Relaxed crystal structures

Ca2Mg2ThGe3O12 (I41/acd), relaxed in r2SCAN:
{"group": "I4_1/acd", "origin": 2, "cell": {"a": 12.403, "c": 12.56}, "sites": [["Ca", "16e", 0.3691, 0, 0.25], ["Th", "8b", 0, 0.25, 0.125], ["Mg", "16c", 0, 0, 0], ["Ge", "16e", 0.1242, 0, 0.25], ["Ge", "8a", 0, 0.25, 0.375], ["O", "32g", 0.3071, 0.7182, 0.094], ["O", "32g", 0.1534, 0.5378, 0.0533], ["O", "32g", 0.4486, 0.3446, 0.0335]]}

Ca2YMg2Ge2O8(AsO4) (I41/acd), relaxed in r2SCAN:
{"group": "I4_1/acd", "origin": 2, "cell": {"a": 12.329, "c": 12.335}, "sites": [["Ca", "16e", 0.3689, 0, 0.25], ["Y", "8b", 0, 0.25, 0.125], ["Mg", "16c", 0, 0, 0], ["Ge", "16e", 0.1218, 0, 0.25], ["As", "8a", 0, 0.25, 0.375], ["O", "32g", 0.3104, 0.7205, 0.094], ["O", "32g", 0.1532, 0.5385, 0.0541], ["O", "32g", 0.4508, 0.3428, 0.0369]]}

Ca2LaMg2Ge2O8(AsO4) (I41/acd), relaxed in r2SCAN:
{"group": "I4_1/acd", "origin": 2, "cell": {"a": 12.418, "c": 12.649}, "sites": [["Ca", "16e", 0.3702, 0, 0.25], ["La", "8b", 0, 0.25, 0.125], ["Mg", "16c", 0, 0, 0], ["Ge", "16e", 0.1241, 0, 0.25], ["As", "8a", 0, 0.25, 0.375], ["O", "32g", 0.3039, 0.7188, 0.0941], ["O", "32g", 0.1529, 0.5363, 0.0509], ["O", "32g", 0.4483, 0.3435, 0.042]]}

Ca2LaMg2Ge2O8(AsO4) (I41/acd), relaxed in PBE0:
{"group": "I4_1/acd", "origin": 2, "cell": {"a": 12.425, "c": 12.652}, "sites": [["Ca", "16e", 0.3698, 0, 0.25], ["La", "8b", 0, 0.25, 0.125], ["Mg", "16c", 0, 0, 0], ["Ge", "16e", 0.1237, 0, 0.25], ["As", "8a", 0, 0.25, 0.375], ["O", "32g", 0.3042, 0.719, 0.0937], ["O", "32g", 0.1532, 0.5366, 0.0505], ["O", "32g", 0.4491, 0.343, 0.0419]]}

Ca2LaCd2Ge2O8(AsO4) (I41/acd), relaxed in r2SCAN:
{"group": "I4_1/acd", "origin": 2, "cell": {"a": 12.743, "c": 13.002}, "sites": [["Ca", "16e", 0.3694, 0, 0.25], ["La", "8b", 0, 0.25, 0.125], ["Cd", "16c", 0, 0, 0], ["Ge", "16e", 0.1234, 0, 0.25], ["As", "8a", 0, 0.25, 0.375], ["O", "32g", 0.3104, 0.7176, 0.0863], ["O", "32g", 0.161, 0.5381, 0.0576], ["O", "32g", 0.4411, 0.3346, 0.043]]}

Ca2LaMg2Ge2O8(AsO4) (Ibca), relaxed in r2SCAN:
{"group": "Ibca", "cell": {"a": 12.456, "b": 12.408, "c": 12.617}, "sites": [["Ca", "8c", 0.3741, 0, 0.25], ["Ca", "8d", 0.25, 0.3772, 0], ["La", "8e", 0, 0.25, 0.1274], ["Mg", "8a", 0, 0, 0], ["Mg", "8b", 0.25, 0.25, 0.25], ["Ge", "8c", 0.1264, 0, 0.25], ["As", "8d", 0.25, 0.6248, 0], ["Ge", "8e", 0, 0.25, 0.3765], ["O", "16f", 0.2995, 0.7116, 0.0922], ["O", "16f", 0.1564, 0.5402, 0.0497], ["O", "16f", 0.446, 0.3457, 0.034], ["O", "16f", 0.5343, 0.0517, 0.3455], ["O", "16f", 0.7168, 0.9042, 0.3033], ["O", "16f", 0.9035, 0.1976, 0.2877]]}

Ca2LaCd2Ge2O8(AsO4) (Ibca), relaxed in r2SCAN:
{"group": "Ibca", "cell": {"a": 12.796, "b": 12.741, "c": 12.956}, "sites": [["Ca", "8c", 0.3749, 0, 0.25], ["Ca", "8d", 0.25, 0.3771, 0], ["La", "8e", 0, 0.25, 0.1283], ["Cd", "8a", 0, 0, 0], ["Cd", "8b", 0.25, 0.25, 0.25], ["Ge", "8c", 0.1273, 0, 0.25], ["As", "8d", 0.25, 0.6246, 0], ["Ge", "8e", 0, 0.25, 0.3774], ["O", "16f", 0.3067, 0.7098, 0.0841], ["O", "16f", 0.1647, 0.5415, 0.057], ["O", "16f", 0.4397, 0.3372, 0.0341], ["O", "16f", 0.5369, 0.0585, 0.3374], ["O", "16f", 0.7162, 0.9121, 0.3096], ["O", "16f", 0.9123, 0.1909, 0.2893]]}

Ca2Mg2ThGe3O12 (I-42d), relaxed in r2SCAN:
{"group": "I-42d", "cell": {"a": 12.468, "c": 12.444}, "sites": [["Th", "8d", 0.1246, 0.25, 0.125], ["Ca", "8d", 0.6196, 0.25, 0.125], ["Ca", "8c", 0, 0, 0.2558], ["Mg", "16e", 0.0018, 0.2462, 0.3803], ["Ge", "4a", 0, 0, 0], ["Ge", "4b", 0, 0, 0.5], ["Ge", "8d", 0.3787, 0.25, 0.125], ["Ge", "8d", 0.8706, 0.25, 0.125], ["O", "16e", 0.8045, 0.4641, 0.9715], ["O", "16e", 0.6564, 0.2821, 0.9254], ["O", "16e", 0.9428, 0.094, 0.9097], ["O", "16e", 0.2006, 0.0352, 0.7803], ["O", "16e", 0.3452, 0.2173, 0.8186], ["O", "16e", 0.0542, 0.4046, 0.84]]}

Ca2Mg2ThGe3O12 (Ibca), relaxed in r2SCAN:
{"group": "Ibca", "cell": {"a": 12.554, "b": 12.384, "c": 12.695}, "sites": [["Ca", "8c", 0.3685, 0, 0.25], ["Mg", "8d", 0.25, 0.3833, 0], ["Th", "8e", 0, 0.25, 0.1249], ["Ca", "8a", 0, 0, 0], ["Mg", "8b", 0.25, 0.25, 0.25], ["Ge", "8c", 0.1292, 0, 0.25], ["Ge", "8d", 0.25, 0.6293, 0], ["Ge", "8e", 0, 0.25, 0.3722], ["O", "16f", 0.3053, 0.7244, 0.0915], ["O", "16f", 0.1652, 0.5335, 0.0589], ["O", "16f", 0.4388, 0.3358, 0.0357], ["O", "16f", 0.5364, 0.0641, 0.3365], ["O", "16f", 0.7141, 0.9031, 0.305], ["O", "16f", 0.906, 0.1977, 0.2821]]}
